Relaxed structures: P-3m1 CaMg2Sb2(0001) on I-42d CuInS2(110)

7 cells of CaMg2Sb2(0001) on 3 of CuInS2(110), with [1-100] along [1-10]; the film is strained by +2.3% and −3.5% in the plane and +0.5% along its normal. The learned potential PET-MAD placed the film on the substrate, for up to three pairs of terminations. DFT then relaxed up to 6 Å on each side of the interface, with the rest of the substrate held and the rest of the film rigid, and the same atoms of each slab alone.

The interface (21 Ca, 36 Cu, 36 In, 42 Mg, 72 S and 42 Sb atoms), relaxed in r2SCAN+rVV10:
249
Lattice="4.4591 6.3681 0 -15.8712 6.3681 0 0 0 57.6" pbc="T T F"
S -5.731 3.769 6.756
S 1.046 3.769 6.756
S -8.048 10.137 6.756
S -1.075 0.843 6.88
S -10.17 7.211 6.88
S -3.393 7.211 6.88
In -12.204 5.997 7.488
In -5.427 5.997 7.488
In 1.35 5.997 7.488
Cu -0.854 2.984 7.556
Cu -9.948 9.352 7.556
Cu -3.172 9.352 7.556
Cu -4.719 3.312 8.738
Cu 2.058 3.312 8.738
Cu -7.037 9.68 8.738
S -9.212 3.916 8.825
S -2.435 3.916 8.825
S -11.529 10.284 8.825
In -15.804 6.399 8.905
In -9.027 6.399 8.905
In -2.251 6.399 8.905
S -13.542 7.344 9.045
S -6.765 7.344 9.045
S 0.012 7.344 9.045
S -5.639 4.064 10.731
S 1.138 4.064 10.731
S -7.957 10.432 10.731
In -1.183 3.179 10.84
Cu -12.465 6.367 10.84
Cu -5.688 6.367 10.84
Cu 1.089 6.367 10.84
In -10.278 9.547 10.84
In -3.501 9.547 10.84
S -1.186 0.704 10.965
S -10.28 7.072 10.965
S -3.504 7.072 10.965
S -13.684 7.072 12.677
S -6.908 7.072 12.677
S -0.131 7.072 12.677
Cu 0 0 12.789
In -4.547 3.184 12.789
In 2.229 3.184 12.789
Cu -9.095 6.368 12.789
Cu -2.318 6.368 12.789
In -6.865 9.552 12.789
S -9.008 4.072 12.902
S -2.231 4.072 12.902
S -11.325 10.441 12.902
S -1.072 0.888 14.62
S -10.167 7.256 14.62
S -3.39 7.256 14.62
Cu -7.936 3.184 14.733
Cu -1.159 3.184 14.733
In -12.483 6.368 14.733
In -5.706 6.368 14.733
In 1.071 6.368 14.733
Cu -10.253 9.552 14.733
S -5.749 3.888 14.846
S 1.028 3.888 14.846
S -8.066 10.256 14.846
S -9.137 3.888 16.564
S -2.36 3.888 16.564
S -11.455 10.256 16.564
In 0 0 16.677
Cu -4.547 3.184 16.677
Cu 2.229 3.184 16.677
In -9.095 6.368 16.677
In -2.318 6.368 16.677
Cu -6.865 9.552 16.677
S -13.555 7.256 16.789
S -6.778 7.256 16.789
S -0.001 7.256 16.789
S -5.619 4.072 18.507
S 1.157 4.072 18.507
S -7.937 10.441 18.507
In -7.936 3.184 18.62
In -1.159 3.184 18.62
Cu -12.483 6.368 18.62
Cu -5.706 6.368 18.62
Cu 1.071 6.368 18.62
In -10.253 9.552 18.62
S -1.202 0.704 18.733
S -10.296 7.072 18.733
S -3.519 7.072 18.733
S -13.684 7.072 20.451
S -6.908 7.072 20.451
S -0.131 7.072 20.451
Cu 0 0 20.564
In -4.547 3.184 20.564
In 2.229 3.184 20.564
Cu -9.095 6.368 20.564
Cu -2.318 6.368 20.564
In -6.865 9.552 20.564
S -9.008 4.072 20.676
S -2.231 4.072 20.676
S -11.325 10.441 20.676
S -1.072 0.888 22.394
S -10.167 7.256 22.394
S -3.39 7.256 22.394
Cu -7.936 3.184 22.507
Cu -1.159 3.184 22.507
In -12.483 6.368 22.507
In -5.706 6.368 22.507
In 1.071 6.368 22.507
Cu -10.253 9.552 22.507
S -5.749 3.888 22.62
S 1.028 3.888 22.62
S -8.066 10.256 22.62
S -9.138 3.917 24.291
S -11.529 10.276 24.26
S -2.338 3.851 24.353
In -2.3 6.335 24.414
Cu -6.835 9.561 24.428
In -0.01 0.004 24.479
Cu -4.546 3.19 24.474
Cu 2.15 3.224 24.547
In -9.136 6.39 24.512
S -13.572 7.29 24.535
S -6.814 7.285 24.504
S -0.005 7.257 24.561
In -10.234 9.579 26.22
S -7.941 10.47 26.192
In -1.015 3.09 26.329
S -5.682 4.102 26.263
Cu -12.416 6.379 26.327
Cu -5.764 6.379 26.302
Cu 0.989 6.343 26.415
S -3.58 7.086 26.425
In -3.542 9.559 26.363
S 1.244 4.077 26.492
S -1.266 0.644 26.564
S -10.276 7.13 26.616
Cu -1.987 6.292 27.736
S -13.82 7.041 27.999
S -6.821 7.153 28.133
S -2.236 4.128 28.221
S -9.275 4.234 28.183
S -0.097 7.259 28.279
S -11.169 10.397 28.332
In -4.639 3.416 28.396
In -7.177 9.602 28.398
Cu 4.305 6.379 28.532
Cu -8.998 6.524 28.588
In -13.468 9.386 28.594
Mg 1.419 6.022 29.845
Mg -10.199 8.801 30.155
Mg -6.113 6.314 30.314
Mg -13.82 6.643 30.36
Mg -1.891 3.312 30.52
Mg -1.678 7.542 30.486
Mg -9.621 4.056 30.59
Sb -0.794 0.743 31.042
Sb -8.095 10.57 30.996
Sb -4.838 3.682 31.18
Sb -8.773 6.532 31.304
Sb -12.757 9.075 31.387
Sb -4.268 8.01 31.47
Sb -0.499 5.337 31.697
Ca -11.306 6.56 33.11
Ca -11.163 11.161 33.146
Ca 0.613 2.894 33.21
Ca -7.415 3.884 33.204
Ca -3.222 5.705 33.233
Ca 1.036 7.461 33.222
Ca -7.049 8.387 33.17
Sb -2.032 3.251 35.046
Sb -10.105 4.181 35.032
Sb -5.921 5.981 35.049
Sb -13.994 6.875 34.99
Sb -9.828 8.732 34.99
Sb 2.158 5.066 35.07
Sb -1.721 7.824 35.053
Mg -0.786 0.877 35.974
Mg -4.683 3.607 35.974
Mg -0.505 5.426 35.974
Mg -8.581 6.336 35.974
Mg -4.403 8.155 35.974
Mg -12.479 9.065 35.974
Mg -8.3 10.884 35.974
Mg -2.032 3.239 37.942
Mg -10.108 4.149 37.942
Mg 2.147 5.059 37.942
Mg -5.929 5.968 37.942
Mg -14.005 6.878 37.942
Mg -1.751 7.788 37.942
Mg -9.827 8.698 37.942
Sb -0.802 0.851 38.884
Sb -4.7 3.58 38.884
Sb -0.522 5.399 38.884
Sb -8.598 6.309 38.884
Sb -4.419 8.129 38.884
Sb -12.495 9.039 38.884
Sb -8.317 10.858 38.884
Ca 0.68 2.967 40.748
Ca -7.396 3.877 40.748
Ca -3.218 5.697 40.748
Ca -11.294 6.606 40.748
Ca 0.961 7.516 40.748
Ca -7.115 8.426 40.748
Ca -11.013 11.155 40.748
Sb -2.016 3.267 42.613
Sb -10.092 4.177 42.613
Sb 2.162 5.087 42.613
Sb -5.913 5.996 42.613
Sb -13.989 6.906 42.613
Sb -1.735 7.816 42.613
Sb -9.811 8.725 42.613
Mg -0.786 0.877 43.554
Mg -4.683 3.607 43.554
Mg -0.505 5.426 43.554
Mg -8.581 6.336 43.554
Mg -4.403 8.155 43.554
Mg -12.479 9.065 43.554
Mg -8.3 10.884 43.554
Mg -2.032 3.239 45.522
Mg -10.108 4.149 45.522
Mg 2.147 5.059 45.522
Mg -5.929 5.968 45.522
Mg -14.005 6.878 45.522
Mg -1.751 7.788 45.522
Mg -9.827 8.698 45.522
Sb -0.802 0.851 46.464
Sb -4.7 3.58 46.464
Sb -0.522 5.399 46.464
Sb -8.598 6.309 46.464
Sb -4.419 8.129 46.464
Sb -12.495 9.039 46.464
Sb -8.317 10.858 46.464
Ca 0.693 2.98 48.301
Ca -7.383 3.89 48.301
Ca -3.205 5.709 48.301
Ca -11.281 6.619 48.301
Ca 0.974 7.529 48.301
Ca -7.102 8.438 48.301
Ca -11 11.168 48.301
Sb -2.016 3.267 50.27
Sb -10.091 4.177 50.27
Sb 2.163 5.087 50.27
Sb -5.913 5.997 50.27
Sb -13.989 6.906 50.27
Sb -1.735 7.816 50.27
Sb -9.811 8.726 50.27
Mg -0.782 0.887 50.885
Mg -4.679 3.617 50.885
Mg -0.501 5.436 50.885
Mg -8.577 6.346 50.885
Mg -4.398 8.165 50.885
Mg -12.475 9.075 50.885
Mg -8.296 10.895 50.885

The strained slab of P-3m1 CaMg2Sb2(0001) alone (21 Ca, 42 Mg and 42 Sb atoms), relaxed in r2SCAN+rVV10:
105
Lattice="4.4591 6.3681 0 -15.8712 6.3681 0 0 0 33.6" pbc="T T F"
Mg -2.046 3.23 6.667
Mg -10.122 4.14 6.665
Mg 2.134 5.049 6.667
Mg -5.944 5.96 6.665
Mg -14.02 6.87 6.666
Mg -1.765 7.78 6.663
Mg -9.842 8.689 6.665
Sb -0.808 0.848 7.288
Sb -4.707 3.577 7.287
Sb -0.527 5.398 7.281
Sb -8.604 6.307 7.286
Sb -4.425 8.127 7.286
Sb -12.501 9.037 7.288
Sb -8.323 10.856 7.286
Ca -3.232 5.674 9.249
Ca 0.945 7.492 9.25
Ca 0.666 2.943 9.25
Ca -7.411 3.853 9.251
Ca -11.308 6.582 9.251
Ca -7.131 8.401 9.25
Ca -11.027 11.132 9.252
Sb -2.022 3.255 11.091
Sb -10.098 4.165 11.092
Sb 2.157 5.075 11.091
Sb -5.919 5.984 11.092
Sb -13.995 6.894 11.092
Sb -1.741 7.804 11.092
Sb -9.816 8.714 11.092
Mg -0.787 0.872 12.027
Mg -4.685 3.601 12.027
Mg -0.507 5.42 12.027
Mg -8.583 6.33 12.027
Mg -4.404 8.149 12.027
Mg -12.48 9.059 12.027
Mg -8.302 10.879 12.027
Mg -2.033 3.233 13.995
Mg -10.109 4.143 13.995
Mg 2.145 5.053 13.995
Mg -5.931 5.963 13.995
Mg -14.007 6.872 13.995
Mg -1.752 7.782 13.995
Mg -9.828 8.692 13.995
Sb -0.804 0.845 14.937
Sb -4.702 3.574 14.937
Sb -0.523 5.394 14.937
Sb -8.599 6.304 14.937
Sb -4.421 8.123 14.937
Sb -12.497 9.033 14.937
Sb -8.319 10.852 14.937
Ca 0.678 2.962 16.801
Ca -7.398 3.871 16.801
Ca -3.219 5.691 16.801
Ca -11.295 6.601 16.801
Ca 0.959 7.51 16.801
Ca -7.117 8.42 16.801
Ca -11.015 11.149 16.801
Sb -2.018 3.261 18.666
Sb -10.094 4.171 18.666
Sb 2.161 5.081 18.666
Sb -5.915 5.99 18.666
Sb -13.991 6.9 18.666
Sb -1.737 7.81 18.666
Sb -9.813 8.72 18.666
Mg -0.787 0.872 19.607
Mg -4.685 3.601 19.607
Mg -0.507 5.42 19.607
Mg -8.583 6.33 19.607
Mg -4.404 8.149 19.607
Mg -12.48 9.059 19.607
Mg -8.302 10.879 19.607
Mg -2.033 3.233 21.575
Mg -10.109 4.143 21.575
Mg 2.145 5.053 21.575
Mg -5.931 5.963 21.575
Mg -14.007 6.872 21.575
Mg -1.752 7.782 21.575
Mg -9.828 8.692 21.575
Sb -0.804 0.845 22.516
Sb -4.702 3.574 22.516
Sb -0.523 5.394 22.516
Sb -8.599 6.304 22.516
Sb -4.421 8.123 22.516
Sb -12.497 9.033 22.516
Sb -8.319 10.852 22.516
Ca 0.691 2.974 24.354
Ca -7.384 3.884 24.354
Ca -3.206 5.704 24.354
Ca -11.282 6.613 24.354
Ca 0.972 7.523 24.354
Ca -7.104 8.433 24.354
Ca -11.002 11.162 24.354
Sb -2.017 3.262 26.323
Sb -10.093 4.171 26.323
Sb 2.161 5.081 26.323
Sb -5.915 5.991 26.323
Sb -13.991 6.901 26.323
Sb -1.736 7.81 26.323
Sb -9.812 8.72 26.323
Mg -0.783 0.882 26.937
Mg -4.681 3.611 26.937
Mg -0.502 5.43 26.937
Mg -8.579 6.34 26.937
Mg -4.4 8.16 26.937
Mg -12.476 9.069 26.937
Mg -8.298 10.889 26.937
